Relaxed surfaces of PSi12C13 (I-4)

Miller indices refer to the conventional cell with roughly a = 11.1 Å, c = 4.3 Å. A slab's termination, or an adsorbate's site, needn't be the most stable one. Unless it was free, the lattice is the bulk crystal's, which may come from another functional.

A (100) slab (52 C, 4 P and 48 Si atoms), relaxed in r2SCAN:
104
Lattice="8.6767 0 0 0 11.0758 0 0 0 24.7958" pbc="T T F"
P 0.401 0.327 6.967
C 4.681 5.947 7.224
Si 6.795 2.492 7.257
C 3.713 6.902 7.406
Si 2.284 2.148 7.459
Si 4.094 4.156 7.699
Si 0.058 4.324 7.743
C 6.972 8.193 7.65
C 1.013 9.98 7.739
C 5.998 9.151 7.845
C 7.63 0.945 8.008
Si 2.058 6.156 8.095
Si 6.307 6.474 8.133
C 3.295 0.877 8.184
C 5.437 3.058 8.498
Si 4.382 8.365 8.49
Si 8.635 8.671 8.475
C 1.069 3.023 8.643
C 7.522 5.202 8.933
Si 6.605 10.637 8.888
Si 2.255 10.667 8.909
C 3.164 5.007 9.128
Si 4.399 1.685 9.332
C 1.037 7.273 9.279
Si 0.028 1.71 9.413
C 5.362 7.191 9.591
C 3.292 9.321 9.748
Si 6.499 3.87 9.802
Si 2.151 3.765 9.936
C 7.645 9.401 9.916
C 5.481 0.404 10.178
Si 8.63 6.016 10.202
C 1.117 0.424 10.272
Si 4.277 5.907 10.322
Si 2.141 8.094 10.607
C 3.311 2.534 10.71
C 7.586 2.575 10.672
Si 6.495 8.132 10.722
Si 0.039 10.243 11.143
Si 4.363 10.227 11.058
C 1.054 4.73 11.16
C 5.451 4.69 11.194
Si 2.206 1.276 11.543
Si 6.515 1.253 11.511
C 3.158 6.766 11.581
C 7.553 6.789 11.575
Si 4.33 3.375 11.991
Si 8.663 3.4 11.974
C 1.107 8.922 11.962
C 5.418 8.978 11.988
C 3.286 0 12.398
C 7.605 0 12.398
P 2.099 5.538 12.398
P 6.507 5.538 12.398
C 5.418 2.098 12.808
C 1.107 2.154 12.833
Si 4.33 7.7 12.804
Si 8.663 7.676 12.822
C 3.158 4.31 13.215
C 7.553 4.287 13.221
Si 2.206 9.8 13.253
Si 6.515 9.822 13.285
C 1.054 6.346 13.635
C 5.451 6.386 13.602
Si 0.039 0.832 13.653
Si 4.363 0.849 13.737
Si 6.495 2.944 14.073
C 3.311 8.542 14.085
C 7.586 8.501 14.124
Si 2.141 2.981 14.189
Si 4.277 5.169 14.474
C 1.117 10.652 14.523
Si 8.63 5.06 14.594
C 5.481 10.672 14.618
C 7.645 1.674 14.879
Si 2.151 7.311 14.86
C 3.292 1.755 15.048
Si 6.499 7.205 14.993
C 5.362 3.884 15.205
Si 0.028 9.366 15.383
C 1.037 3.803 15.517
Si 4.399 9.391 15.464
C 3.164 6.069 15.668
Si 2.255 0.409 15.887
Si 6.605 0.439 15.908
C 7.522 5.874 15.863
C 1.069 8.053 16.153
Si 8.635 2.405 16.321
Si 4.382 2.711 16.305
C 5.437 8.018 16.298
C 3.295 10.198 16.612
Si 6.307 4.602 16.662
Si 2.058 4.92 16.701
C 7.63 10.131 16.788
C 5.998 1.924 16.951
C 1.013 1.096 17.057
C 6.972 2.883 17.145
Si 0.058 6.752 17.053
Si 4.094 6.92 17.097
Si 2.284 8.928 17.337
C 3.713 4.173 17.39
Si 6.795 8.584 17.539
C 4.681 5.128 17.571
P 0.401 10.748 17.828

A (100) slab (26 C, 2 P and 24 Si atoms), relaxed in r2SCAN with the first 20 atoms held:
52
Lattice="4.3384 0 0 0 11.0758 0 0 0 24.4047" pbc="T T F"
C 1.122 4.715 10.335
Si 4.335 10.227 10.295
Si 2.173 1.281 10.727
C 3.216 6.778 10.753
Si 0.001 3.403 11.144
C 1.073 8.94 11.148
C 3.254 0 11.575
P 2.169 5.538 11.575
C 1.073 2.136 12.003
Si 0.001 7.673 12.007
C 3.216 4.298 12.398
Si 2.173 9.795 12.424
C 1.122 6.36 12.816
Si 4.335 0.849 12.856
Si 2.146 2.978 13.28
C 3.264 8.52 13.288
Si 4.337 5.106 13.711
C 1.096 10.648 13.711
C 3.244 1.713 14.132
Si 2.192 7.242 14.135
Si 0.409 4.558 7.04
C 0.405 10.262 7.236
Si 2.198 6.478 7.321
C 3.806 0.18 7.435
Si 4.115 8.483 7.734
C 1.077 3.061 7.75
C 3.29 5.151 8.141
Si 2.115 10.623 8.111
Si 0.107 1.692 8.492
C 1.019 7.295 8.588
Si 2.241 3.791 8.935
C 3.135 9.307 9.084
Si 0.001 5.976 9.438
C 1.144 0.448 9.47
C 3.288 2.524 9.827
Si 2.09 8.075 9.889
Si 4.305 9.407 14.55
C 1.087 3.866 14.591
C 3.319 5.945 14.944
Si 2.157 0.424 14.993
C 0.983 8.139 15.344
Si 0.009 2.586 15.476
Si 2.26 4.691 15.922
C 3.236 10.21 15.876
C 1.043 1.217 16.301
Si 4.319 6.819 16.313
C 3.188 3.315 16.671
Si 2.051 8.911 16.667
C 1.659 6.177 16.989
C 2.624 7.154 17.171
P 4.287 11.072 17.175
Si 2.478 1.868 17.438

A (152) slab (91 C, 7 P and 84 Si atoms), relaxed in r2SCAN with the first 78 atoms held:
182
Lattice="10.1825 0 0 4.6374 17.0259 0 0 0 23.03" pbc="T T F"
C 3.717 4.291 9.93
Si 10.176 0.006 9.983
C 1.855 0.326 9.974
Si 7.401 1.309 9.978
C 9.25 1.641 9.978
Si 4.639 2.614 9.964
C 6.477 2.948 9.966
Si 1.847 3.925 9.981
Si 9.235 5.246 9.994
C 11.116 5.598 10.03
Si 6.463 6.562 9.996
C 8.316 6.875 9.984
Si 3.7 7.868 9.974
C 5.541 8.187 9.986
Si 11.119 9.167 9.959
C 2.776 9.5 9.965
Si 8.331 10.484 9.974
C 10.192 10.801 9.977
Si 5.547 11.79 9.979
C 7.399 12.127 9.986
Si 12.964 13.103 9.984
C 4.626 13.439 9.987
P 10.183 14.41 9.978
C 11.974 14.731 9.979
Si 7.4 15.718 9.975
C 9.286 15.994 9.974
Si 5.086 0.009 11.509
C 6.928 0.328 11.521
Si 2.322 1.308 11.494
C 4.162 1.641 11.5
Si 9.717 2.625 11.509
C 1.396 2.942 11.512
Si 6.934 3.931 11.514
C 8.786 4.268 11.521
Si 4.168 5.244 11.518
C 6.012 5.58 11.522
P 11.569 6.551 11.513
C 3.177 6.872 11.514
Si 8.786 7.859 11.51
C 10.672 8.135 11.509
Si 6.017 9.173 11.518
C 7.879 9.493 11.509
Si 3.242 10.476 11.512
C 5.091 10.808 11.513
Si 10.662 11.781 11.499
C 12.501 12.115 11.501
Si 7.87 13.092 11.515
C 9.74 13.458 11.465
Si 5.076 14.413 11.529
Si 12.487 15.729 11.53
C 14.34 16.042 11.519
C 6.958 14.765 11.565
Si 10.172 0 13.044
C 1.876 0.276 13.044
C 9.265 1.634 13.044
Si 4.629 2.617 13.047
C 6.478 2.949 13.048
Si 1.866 3.922 13.034
C 3.705 4.256 13.036
C 11.127 5.599 13
Si 11.11 9.176 13.044
Si 8.346 10.475 13.029
C 10.186 10.808 13.035
Si 5.559 11.791 13.044
C 7.42 12.109 13.047
Si 12.957 13.098 13.048
P 7.41 15.718 13.048
C 9.201 16.039 13.049
Si 7.403 1.314 13.053
Si 9.257 5.233 13.05
Si 6.462 6.554 13.064
C 8.344 6.906 13.1
Si 3.691 7.87 13.065
C 5.543 8.183 13.054
C 2.769 9.495 13.056
C 4.627 13.435 13.056
Si 10.191 14.411 13.053
C 12.036 14.746 13.056
P 12.977 13.096 6.844
C 1.829 0.297 6.898
C 9.249 1.615 6.892
C 6.474 2.926 6.884
C 11.08 5.539 6.909
C 8.286 6.829 6.911
C 5.53 8.161 6.886
C 2.747 9.443 6.921
C 10.163 10.809 6.926
C 7.403 12.131 6.917
C 4.552 13.385 6.943
C 12.049 14.616 6.928
C 9.25 16.003 6.88
C 3.704 4.261 7.006
Si 0.076 0.181 7.133
Si 7.5 1.502 7.128
Si 4.737 2.798 7.144
Si 9.328 5.426 7.147
Si 6.542 6.742 7.127
Si 3.792 8.046 7.123
Si 11.183 9.376 7.133
Si 8.415 10.702 7.148
Si 5.634 12.01 7.124
Si 10.301 14.585 7.1
Si 7.502 15.903 7.132
Si 1.92 4.125 7.155
Si 12.477 15.684 8.348
Si 9.73 16.998 8.339
C 6.927 0.3 8.416
Si 2.297 1.289 8.37
C 4.147 1.599 8.428
Si 9.697 2.6 8.379
C 1.366 2.926 8.444
Si 6.924 3.902 8.376
P 4.151 5.215 8.389
C 5.939 5.535 8.437
Si 11.555 6.533 8.365
C 3.255 6.799 8.428
Si 8.772 7.842 8.372
C 10.629 8.157 8.421
Si 5.999 9.16 8.369
C 7.85 9.475 8.421
Si 3.235 10.488 8.367
C 5.085 10.786 8.418
Si 10.675 11.79 8.395
C 12.511 12.13 8.439
Si 7.856 13.101 8.402
Si 5.066 14.387 8.381
C 6.923 14.718 8.445
C 14.322 16.014 8.433
C 8.773 4.239 8.45
C 9.724 13.44 8.505
C 6.956 14.746 14.528
C 6.913 0.303 14.595
C 4.146 1.616 14.607
Si 9.711 2.574 14.646
C 1.373 2.911 14.576
Si 6.937 3.907 14.648
C 8.791 4.224 14.589
C 6.003 5.538 14.6
C 3.219 6.854 14.592
P 8.78 7.84 14.638
C 10.57 8.158 14.591
C 7.884 9.421 14.593
C 5.089 10.77 14.6
C 12.493 12.088 14.613
Si 7.874 13.083 14.628
C 9.714 13.4 14.584
Si 5.077 14.426 14.632
C 14.355 16.06 14.588
Si 2.3 1.274 14.671
Si 4.154 5.222 14.653
Si 11.565 6.539 14.655
Si 5.995 9.133 14.661
Si 3.229 10.454 14.661
Si 10.646 11.768 14.656
Si 12.509 15.719 14.659
Si 9.708 17.022 14.683
Si 7.514 1.488 15.909
Si 4.739 2.814 15.896
Si 1.952 4.101 15.878
Si 9.364 5.419 15.865
Si 6.552 6.742 15.889
Si 3.784 8.039 15.907
Si 11.179 9.365 15.91
Si 8.425 10.674 15.892
Si 5.642 11.988 15.874
Si 13.062 13.303 15.894
Si 10.276 14.608 15.891
Si 7.477 15.927 15.921
C 8.341 6.885 16.023
C 1.748 0.269 16.09
C 9.265 1.54 16.081
C 6.487 2.927 16.133
C 3.696 4.228 16.127
C 11.106 5.529 16.104
C 2.741 9.442 16.129
C 10.162 10.784 16.141
C 7.389 12.09 16.096
C 4.634 13.417 16.106
C 12.021 14.71 16.123
C 9.236 16.016 16.14
P 10.168 0.003 16.179
C 5.536 8.154 16.151

A (320) slab (91 C, 7 P and 84 Si atoms), relaxed in r2SCAN:
182
Lattice="4.3384 0 0 0 39.9342 0 0 0 23.0314" pbc="T T F"
C 3.218 3.069 6.885
C 3.217 6.149 6.917
C 3.211 9.225 6.896
C 3.223 12.299 6.9
C 3.217 15.371 6.897
C 3.173 18.449 6.905
C 3.183 24.589 6.903
P 2.165 29.177 6.87
C 3.217 33.759 6.886
C 3.215 36.844 6.885
C 3.212 39.924 6.885
C 3.259 21.518 7.015
C 3.138 27.701 6.957
C 3.148 30.646 6.959
Si 2.375 1.53 7.123
Si 2.383 4.604 7.137
Si 2.378 7.689 7.141
Si 2.374 10.763 7.143
Si 2.385 13.834 7.133
Si 2.353 16.899 7.143
Si 2.355 19.98 7.144
Si 2.359 23.066 7.137
Si 2.335 26.146 7.122
Si 2.359 32.213 7.117
Si 2.378 35.294 7.116
Si 2.376 38.38 7.123
C 1.047 1.536 8.421
Si 4.311 3.072 8.366
C 1.054 4.616 8.435
Si 4.331 6.149 8.365
C 1.052 7.687 8.441
Si 4.302 9.225 8.375
C 1.035 10.769 8.443
Si 4.301 12.303 8.38
Si 4.292 15.37 8.382
C 1.026 16.908 8.444
Si 4.273 18.439 8.382
C 1.004 20.021 8.435
P 4.302 21.512 8.409
C 1.008 22.991 8.429
Si 4.282 24.587 8.379
C 1.027 26.097 8.426
Si 4.3 27.656 8.374
C 1.065 29.169 8.424
Si 4.311 30.688 8.37
C 1.039 32.238 8.421
Si 4.316 33.768 8.36
C 1.052 35.314 8.414
Si 4.323 36.847 8.353
C 1.05 38.393 8.427
Si 4.318 39.928 8.354
C 1.083 13.837 8.507
C 3.286 21.501 9.947
Si 2.154 1.529 9.968
C 3.232 3.076 9.975
Si 2.157 4.606 9.969
C 3.281 6.151 10.024
Si 2.156 7.693 9.976
C 3.232 9.232 9.985
Si 2.131 10.759 9.984
C 3.203 12.345 9.989
P 2.153 13.832 9.995
C 3.2 15.315 9.99
Si 2.128 16.905 9.991
C 3.234 18.423 9.977
Si 2.16 19.966 10
Si 2.161 23.051 10
C 3.235 24.574 9.969
Si 2.147 26.12 9.976
C 3.244 27.648 9.975
Si 2.158 29.173 9.951
C 3.246 30.705 9.98
Si 2.162 32.238 9.957
C 3.244 33.782 9.967
Si 2.16 35.313 9.965
C 3.255 36.861 9.964
Si 2.179 38.39 9.957
C 3.254 39.929 9.966
Si 4.307 0 11.497
C 1.05 1.541 11.513
Si 4.285 3.066 11.507
C 1.024 4.657 11.513
P 4.306 6.144 11.516
C 1.024 7.631 11.518
Si 4.285 9.222 11.524
C 1.05 10.746 11.519
Si 4.307 12.288 11.534
C 1.098 13.824 11.483
Si 4.309 15.37 11.537
C 1.05 16.895 11.519
Si 4.308 18.443 11.534
C 1.072 19.974 11.519
Si 4.334 21.515 11.543
C 1.075 23.038 11.516
Si 4.311 24.576 11.521
C 1.058 26.111 11.516
Si 4.311 27.646 11.511
C 1.075 29.184 11.516
Si 4.334 30.707 11.489
C 1.072 32.248 11.513
Si 4.308 33.778 11.498
C 1.05 35.326 11.512
Si 4.309 36.852 11.495
C 1.098 38.397 11.549
Si 2.131 1.529 13.047
C 3.232 3.055 13.046
C 3.281 6.136 13.008
Si 2.161 29.171 13.032
Si 2.16 32.256 13.031
Si 2.128 35.317 13.041
C 3.2 36.906 13.042
P 2.153 38.389 13.036
C 3.203 39.877 13.042
Si 2.156 4.595 13.055
Si 2.157 7.681 13.062
C 3.232 9.211 13.056
Si 2.154 10.758 13.063
C 3.254 12.293 13.065
Si 2.179 13.831 13.075
C 3.255 15.36 13.067
Si 2.16 16.908 13.066
C 3.244 18.44 13.065
Si 2.162 19.983 13.074
C 3.246 21.517 13.051
Si 2.158 23.048 13.081
C 3.244 24.573 13.057
Si 2.147 26.102 13.055
C 3.235 27.648 13.062
C 3.286 30.721 13.084
C 3.234 33.798 13.054
C 1.083 38.384 14.524
C 1.035 1.518 14.588
C 1.052 4.601 14.59
C 1.054 7.672 14.596
C 1.047 10.751 14.61
C 1.05 13.829 14.604
C 1.052 16.907 14.617
C 1.039 19.984 14.61
C 1.065 23.052 14.607
C 1.027 26.125 14.605
C 1.008 29.231 14.602
P 4.302 30.71 14.623
C 1.004 32.201 14.597
Si 4.273 33.782 14.65
C 1.026 35.313 14.587
Si 4.292 36.852 14.649
Si 4.302 3.062 14.656
Si 4.331 6.138 14.667
Si 4.311 9.216 14.666
Si 4.318 12.294 14.677
Si 4.323 15.375 14.679
Si 4.316 18.453 14.672
Si 4.311 21.533 14.662
Si 4.3 24.566 14.658
Si 4.282 27.635 14.652
Si 4.301 39.919 14.652
Si 2.374 1.525 15.889
Si 2.378 4.598 15.891
Si 2.383 7.684 15.894
Si 2.375 10.758 15.908
Si 2.376 13.842 15.909
Si 2.378 16.928 15.915
Si 2.359 20.009 15.915
Si 2.335 26.075 15.91
Si 2.359 29.156 15.894
Si 2.355 32.241 15.887
Si 2.353 35.323 15.889
Si 2.385 38.388 15.899
C 3.259 30.704 16.017
C 3.211 3.062 16.135
C 3.217 6.139 16.114
C 3.218 9.219 16.146
C 3.212 12.298 16.147
C 3.215 15.378 16.146
C 3.217 18.462 16.145
C 3.148 21.576 16.073
C 3.138 24.52 16.075
C 3.183 27.633 16.128
C 3.173 33.773 16.126
C 3.217 36.851 16.134
C 3.223 39.923 16.131
P 2.165 23.044 16.162

A (110) slab (52 C, 4 P and 48 Si atoms), relaxed in r2SCAN with the first 46 atoms held:
104
Lattice="8.1266 0 0 -2.316 8.3619 0 0 0 29.3835" pbc="T T F"
C 6.975 0.796 11.372
C 5.817 4.977 11.372
Si 0.01 2.23 11.676
Si -1.148 6.411 11.676
C 1.741 1.596 11.984
C 0.583 5.777 11.984
Si 2.9 3.058 12.282
Si 1.742 7.239 12.282
C 4.645 2.424 12.588
C 3.487 6.605 12.588
Si 5.808 3.858 12.877
Si 4.65 8.039 12.877
C -0.574 3.179 13.233
C -1.732 7.36 13.233
Si 1.749 0.486 13.487
Si 0.591 4.666 13.487
C 2.328 4.032 13.795
C 1.17 8.213 13.795
Si 4.636 1.308 14.087
Si 3.478 5.489 14.087
C 6.422 0.692 14.396
C 5.264 4.873 14.396
P -0.579 2.09 14.692
P -1.737 6.271 14.692
C 1.106 1.47 14.987
C -0.052 5.651 14.987
Si 2.321 2.918 15.296
Si 1.163 7.099 15.296
C 4.056 2.259 15.589
C 2.898 6.44 15.589
Si 5.219 3.698 15.897
Si 4.061 7.879 15.897
C 6.983 3.021 16.15
C 5.825 7.202 16.15
Si 1.161 0.32 16.507
Si 0.003 4.501 16.507
C 1.738 3.869 16.795
C 0.58 8.05 16.795
Si 4.067 1.13 17.102
Si 2.909 5.311 17.102
C 5.813 0.473 17.4
C 4.655 4.654 17.4
Si 6.971 1.907 17.707
Si 5.813 6.088 17.707
C 0.578 1.275 18.011
C -0.58 5.456 18.011
P 5.678 7.933 6.943
C -0.71 7.721 7.211
Si 2.809 0.567 7.636
C -0.07 4.031 7.604
C 3.416 4.464 7.676
Si 1.6 4.861 7.693
C 4.558 0.164 7.751
Si 4.804 5.744 7.942
Si 5.724 1.368 8.247
C 7.485 0.886 8.317
C -1.314 4.932 8.298
Si 0.409 2.484 8.589
Si -0.515 6.587 8.637
C 2.228 1.865 8.85
C 1.2 6.042 9.046
Si 3.458 3.294 9.1
Si 2.399 7.398 9.209
C 5.21 2.61 9.521
C 4.149 6.705 9.55
Si 6.44 3.997 9.859
Si 5.25 8.162 9.862
C -1.15 7.552 10.198
C -0.007 3.334 10.257
Si 2.315 0.661 10.417
Si 1.17 4.805 10.461
C 4.076 0.01 10.774
C 2.908 4.158 10.771
Si 4.067 5.609 11.039
Si 5.217 1.453 11.055
Si 1.752 2.721 18.331
Si 0.589 6.92 18.343
C 3.483 2.053 18.619
C 2.319 6.288 18.607
Si 4.628 3.522 18.929
Si 3.505 7.736 18.961
C 6.395 2.856 19.124
C 5.249 7.078 19.185
Si 0.609 0.135 19.531
Si -0.627 4.279 19.508
C 1.125 3.694 19.845
C -0.006 7.827 19.853
Si 3.512 0.946 20.249
Si 2.217 5.201 20.208
C 3.95 4.591 20.344
C 5.29 0.415 20.527
Si 5.156 5.929 20.733
Si 6.524 1.913 20.792
C 0.13 1.095 21.089
C 6.708 4.926 21.059
Si 1.415 2.419 21.177
Si -0.177 6.591 21.404
C 3.076 2.045 21.688
Si 4.333 3.387 21.669
C 1.626 6.177 21.662
C 6.154 3.519 21.751
Si 3.002 7.354 21.774
C 4.69 6.96 22.167
P -2.035 8.022 22.436

A (321) slab (65 C, 5 P and 60 Si atoms), relaxed in r2SCAN with the first 52 atoms held:
130
Lattice="8.1266 0 0 -2.895 13.061 0 0 0 24.4502" pbc="T T F"
C 4.642 0.675 10.008
C 7.549 1.685 10.02
C 2.314 2.694 10.012
C 5.23 3.684 9.999
C -0.015 4.75 9.991
C 2.912 5.696 9.998
C 5.863 6.688 9.99
C 0.547 7.665 9.984
C 3.483 8.699 10.007
C 1.165 10.71 10.005
C 4.07 11.735 10.018
C -1.165 12.742 10.008
C -1.742 9.719 10.069
Si 4.648 0.671 11.887
Si 7.538 1.697 11.899
Si 2.322 2.683 11.894
Si 5.224 3.692 11.888
Si -0.002 4.708 11.905
Si 2.902 5.692 11.886
Si 5.807 6.697 11.896
Si 0.591 7.706 11.889
Si 3.49 8.69 11.877
P -1.737 9.715 11.889
Si 1.175 10.704 11.874
Si 4.062 11.722 11.887
Si -1.155 12.735 11.883
C 2.902 0.995 12.512
C 5.807 2.02 12.525
C 0.572 3.027 12.515
C 3.484 4.021 12.516
C 6.391 5.031 12.527
C 1.156 6.04 12.519
C 4.072 7.03 12.506
C -1.173 8.096 12.498
C 1.754 9.042 12.505
C 4.705 10.034 12.497
C -0.611 11.011 12.491
C 2.325 12.045 12.514
C 8.122 0.004 12.576
P 0 0 14.396
Si 2.912 0.989 14.381
Si 5.799 2.007 14.394
Si 0.582 3.019 14.39
Si 3.49 4.017 14.394
Si 6.38 5.043 14.406
Si 1.164 6.029 14.401
Si 4.066 7.038 14.395
Si -1.16 8.054 14.412
Si 1.744 9.038 14.393
Si 4.649 10.043 14.403
Si -0.567 11.052 14.396
Si 2.332 12.036 14.384
Si 0.07 0.07 6.67
Si 2.811 0.99 6.657
P 0.603 2.962 6.694
Si 6.524 5.102 6.696
Si -1.097 7.931 6.696
Si 1.695 9.04 6.665
Si 1.033 6.023 6.757
Si 2.296 12.06 6.801
Si 5.839 2.028 7.195
Si 3.464 4.017 7.183
Si 4.044 7.031 7.16
Si 4.635 10.048 7.248
Si -0.572 11.033 7.23
C 6.396 0.331 7.405
C 4.06 2.323 7.41
C 1.691 4.325 7.441
C 4.685 5.342 7.403
C 2.29 7.345 7.403
C 5.254 8.359 7.434
C 2.887 10.38 7.439
C 1.147 1.407 7.542
C 7.039 3.369 7.453
C -0.023 9.352 7.473
C -2.322 11.415 7.467
C 0.559 12.401 7.466
C -0.583 6.374 7.674
Si 2.332 7.35 9.325
Si 6.388 0.354 9.352
Si 1.154 1.365 9.374
Si 4.049 2.344 9.38
Si 6.969 3.359 9.363
Si 1.748 4.366 9.354
Si 4.654 5.339 9.359
P -0.576 6.367 9.395
Si 5.224 8.376 9.37
Si 0.003 9.376 9.36
Si 2.913 10.379 9.361
Si -2.328 11.419 9.402
Si 0.58 12.399 9.376
C 6.449 0.315 14.961
C 1.123 1.287 14.956
C 4.056 2.328 14.994
C 6.961 3.351 15.008
C 1.745 4.343 14.987
C 4.64 5.364 14.992
C -0.577 6.377 14.977
C 2.327 7.369 14.975
C 5.231 8.385 14.986
C 0 9.387 14.986
C 2.914 10.375 14.966
C -2.331 11.446 14.952
C 0.598 12.386 14.967
P 6.967 3.347 16.895
Si 6.403 0.367 17.009
Si 1.15 1.363 16.999
Si 4.098 2.341 17.022
Si 1.714 4.327 16.994
Si 4.661 5.331 17.001
Si -0.596 6.326 16.996
Si 2.327 7.354 16.958
Si 5.229 8.375 16.997
Si 0 9.364 17.002
Si 2.912 10.396 16.978
Si -2.313 11.399 16.985
Si 0.586 12.398 16.981
C -0.058 4.618 17.345
C 2.898 5.664 17.341
C 0.579 7.668 17.347
C 3.479 8.707 17.341
C 1.165 10.713 17.346
C 4.659 0.66 17.35
C 7.528 1.765 17.356
C 2.346 2.675 17.351
C 5.314 3.663 17.355
C 5.796 6.693 17.365
C -1.74 9.72 17.352
C 4.075 11.741 17.363
C -1.159 12.746 17.359

A (301) slab (52 C, 4 P and 48 Si atoms), relaxed in r2SCAN with the first 40 atoms held:
104
Lattice="10.1825 0 0 4.1589 9.2945 0 0 0 24.7731" pbc="T T F"
Si 4.631 1.475 10.341
C 8.316 8.943 10.39
C 6.492 1.663 10.6
Si 6.945 3.489 10.552
C 8.806 3.666 10.816
Si 9.257 5.485 10.764
C 11.127 5.733 11.037
P 11.569 7.498 10.985
Si 9.724 0.217 11.204
C 13.36 7.678 11.25
Si 1.856 2.214 11.413
C 1.382 0.387 11.474
Si 4.161 4.223 11.634
C 3.705 2.401 11.688
C 6.013 4.406 11.915
Si 6.462 6.219 11.862
Si 8.786 8.239 12.063
C 8.344 6.388 12.173
Si 6.96 0.962 12.268
C 10.672 8.394 12.29
C 8.8 1.145 12.546
Si 9.276 2.961 12.483
Si 11.578 4.959 12.72
C 11.115 3.149 12.761
Si 3.691 6.96 12.949
C 3.24 5.146 12.999
C 5.543 7.146 13.201
Si 6.017 8.973 13.152
Si 4.172 1.692 13.363
C 7.879 9.16 13.412
C 6.033 1.869 13.628
Si 6.484 3.688 13.575
C 8.354 3.936 13.849
P 8.796 5.701 13.796
Si 11.11 7.714 14.016
C 10.587 5.881 14.062
Si 9.266 0.418 14.225
C 12.951 7.884 14.286
Si 1.389 2.426 14.445
C 0.932 0.604 14.499
C 4.185 4.722 6.896
Si 4.726 6.352 7.104
C 6.464 6.774 7.119
Si 7.054 8.404 7.334
C 8.784 8.768 7.378
Si 5.212 1.13 7.56
C 6.941 1.46 7.59
Si 7.491 3.137 7.775
C 9.229 3.491 7.783
P 10.107 0.083 7.995
Si 9.78 5.153 8.003
C 11.503 5.538 8.03
Si 12.071 7.192 8.139
C 3.697 7.546 8.179
C 1.77 0.219 8.353
Si 4.582 4.052 8.478
Si 2.353 1.948 8.577
C 4.144 2.209 8.607
Si 6.918 6.012 8.739
C 6.449 4.204 8.851
Si 9.241 8.031 8.999
C 8.75 6.233 9.09
Si 7.432 0.76 9.213
Si 9.714 2.746 9.395
C 11.111 8.222 9.367
C 9.297 0.895 9.492
Si 12.066 4.787 9.608
C 1.377 2.965 9.722
C 3.703 4.934 9.947
Si 4.158 6.745 9.894
Si 6.463 8.753 10.136
C 6.008 6.937 10.169
C 3.235 2.593 14.72
Si 3.701 4.391 14.683
C 5.56 4.578 14.945
Si 6.014 6.398 14.858
C 7.883 6.6 15.051
Si 8.314 8.466 15.137
C 10.163 8.663 15.343
Si 6.468 1.189 15.361
C 8.32 1.369 15.555
Si 8.773 3.178 15.601
C 10.614 3.388 15.82
Si 11.036 5.202 15.883
C 2.731 5.397 16.043
Si 3.254 7.189 16.061
C 5.131 7.38 16.258
Si 5.638 9.191 16.28
C 3.273 0.069 16.419
Si 3.795 1.81 16.556
C 5.597 2.123 16.637
P 6.109 3.762 16.693
C 7.806 4.06 16.831
Si 8.272 5.822 16.822
Si 10.774 7.76 16.857
Si 8.975 0.472 17.038
C 10.054 6.161 17.108
Si 1.122 2.465 17.276
C 12.463 8.145 17.285
C 0.455 0.848 17.495
Si 3.442 4.455 17.463
Si 6.013 6.39 17.569
C 2.784 2.858 17.726
C 5.175 4.832 17.741

A (121) slab (52 C, 4 P and 48 Si atoms), relaxed in r2SCAN with the first 39 atoms held:
104
Lattice="8.1266 0 0 1.737 10.0333 0 0 0 26.6237" pbc="T T F"
C 5.214 8.015 10.918
Si 5.226 2.392 11.109
C 5.234 0.512 11.181
C 6.975 3.025 11.433
Si 6.966 4.898 11.365
P 8.706 7.42 11.611
C 8.711 5.601 11.673
C 2.264 8.038 11.91
Si 2.319 9.943 11.858
Si 2.324 2.418 12.118
C 2.317 0.53 12.171
C 4.063 3.057 12.427
Si 4.058 4.934 12.362
Si 5.794 7.437 12.6
C 5.803 5.57 12.666
C 7.58 8.064 12.887
Si 7.535 9.969 12.867
Si 7.55 2.468 13.133
C 7.562 0.557 13.237
C 1.157 3.101 13.436
Si 1.168 4.979 13.387
Si 2.907 7.483 13.617
C 2.899 5.615 13.69
C 4.644 8.12 13.92
Si 4.637 9.988 13.851
Si 4.646 2.482 14.118
C 4.635 0.595 14.182
C 6.392 3.125 14.445
Si 6.384 5.006 14.373
Si 8.124 7.512 14.629
C 8.133 5.638 14.696
P 0 0 14.875
C 1.742 8.215 14.937
Si 1.74 2.523 15.122
C 1.685 0.618 15.174
C 3.475 3.143 15.435
Si 3.482 5.032 15.382
Si 5.216 7.547 15.626
C 5.221 5.67 15.69
C 8.761 7.876 6.886
C 0.553 0.425 7.145
Si 8.865 9.579 7.082
Si 0.737 2.155 7.348
C 2.324 2.922 7.387
Si 2.433 4.676 7.609
C 4.028 5.429 7.669
Si 4.159 7.175 7.853
C 5.755 7.938 7.943
C 5.775 0.427 8.087
Si 5.861 9.676 8.093
Si 5.85 2.264 8.235
P 7.491 4.884 8.183
C 7.538 3.006 8.352
Si 9.249 7.31 8.473
C 1.092 5.424 8.65
Si 2.893 9.832 8.768
C 2.865 7.959 8.895
Si 2.905 2.344 9.036
C 2.883 0.473 9.153
Si 4.667 4.846 9.288
C 4.64 2.967 9.415
C 6.431 5.444 9.641
Si 6.393 7.333 9.558
Si 8.136 9.862 9.874
C 8.148 7.962 9.971
Si 8.141 2.36 10.111
C 8.13 0.474 10.164
Si 1.752 4.872 10.345
C 1.751 2.996 10.425
Si 3.477 7.367 10.584
C 3.499 5.497 10.662
Si 5.215 9.893 10.859
Si 5.24 0.006 15.878
C 6.978 8.172 15.938
C 7.015 0.627 16.141
Si 6.999 2.54 16.137
Si 8.739 5.058 16.407
C 0.605 3.169 16.469
C 2.329 5.701 16.684
Si 2.329 7.567 16.651
C 4.039 8.234 16.916
Si 2.3 0.068 16.951
C 4.051 0.713 17.166
Si 4.027 2.582 17.178
C 5.776 3.227 17.436
Si 5.791 5.106 17.436
C 7.531 5.762 17.727
Si 7.521 7.633 17.776
Si 7.64 0.111 18.022
C 9.309 8.278 18.012
C 1.182 0.812 18.162
P 1.27 2.541 18.242
C 2.854 3.204 18.405
Si 2.986 5.017 18.55
Si 4.622 7.562 18.642
Si 4.839 0.005 18.697
C 4.642 5.747 18.652
Si 6.626 2.514 18.902
C 6.272 8.322 18.949
C 6.365 0.794 19.146
Si 8.399 5.052 19.185
C 8.184 3.288 19.292
Si 2.241 7.52 19.376
C 1.771 5.844 19.672
